Relaxed surfaces of MgSrTm5S8 (Immm)

Miller indices refer to the conventional cell with roughly a = 7.7 Å, b = 7.8 Å, c = 10.9 Å. A slab's termination, or an adsorbate's site, needn't be the most stable one. Unless it was free, the lattice is the bulk crystal's, which may come from another functional.

A (001) slab (2 Mg, 16 S, 2 Sr and 10 Tm atoms), relaxed in r2SCAN with the first 15 atoms held:
30
Lattice="7.6657 0 0 0 7.8244 0 0 0 23.6696" pbc="T T F"
Sr 3.833 0 10.507
S 1.934 2.099 10.507
S 5.731 2.099 10.507
Tm 0 3.912 10.507
Mg 3.833 3.912 10.507
S 1.934 5.725 10.507
S 5.731 5.725 10.507
Tm 1.916 1.956 13.238
Tm 5.749 1.956 13.238
S 0 3.912 13.163
S 3.833 3.912 13.175
Tm 1.916 5.868 13.238
Tm 5.749 5.868 13.238
S 0 0 13.301
S 3.833 0 13.314
S 3.833 0 7.525
S 0 0 7.569
S 0 3.912 7.664
S 3.833 3.912 7.726
Tm 1.871 1.967 7.955
Tm 5.795 1.967 7.955
Tm 1.871 5.857 7.955
Tm 5.795 5.857 7.955
Mg 0 0 15.784
Tm 3.833 0 15.891
S 1.877 1.766 15.932
S 5.788 1.766 15.932
S 1.877 6.059 15.932
S 5.788 6.059 15.932
Sr 0 3.912 16.197

A (110) slab (2 Mg, 16 S, 2 Sr and 10 Tm atoms), relaxed in r2SCAN with the first 15 atoms held:
30
Lattice="7.7354 0 0 0.0201 7.7353 0 0 0 23.8141" pbc="T T F"
S 5.735 5.72 10.463
Tm 3.868 0 10.551
S 2.02 2.015 10.638
S 5.762 1.979 10.551
Tm 0.01 3.868 10.551
Mg 3.878 3.868 10.551
S 1.994 5.757 10.551
S 3.854 3.844 13.176
S 3.854 0.093 13.289
Tm 1.979 1.973 13.289
Tm 5.846 1.973 13.289
S 0.103 3.854 13.289
Tm 1.989 5.841 13.289
Sr 5.856 5.841 13.289
S 0.103 0.103 13.402
S 7.639 7.619 7.416
S 3.922 3.912 7.745
S 7.654 3.91 7.723
S 3.929 7.644 7.723
Sr 1.891 1.887 7.778
Tm 5.804 1.882 8.007
Tm 1.897 5.799 8.007
Tm 5.806 5.791 7.953
Mg 0.063 0.063 15.894
Tm 3.933 0.068 15.901
Tm 0.078 3.932 15.901
S 5.942 1.938 15.987
S 1.953 5.937 15.987
S 1.892 1.887 16.061
S 6.036 6.02 16.242
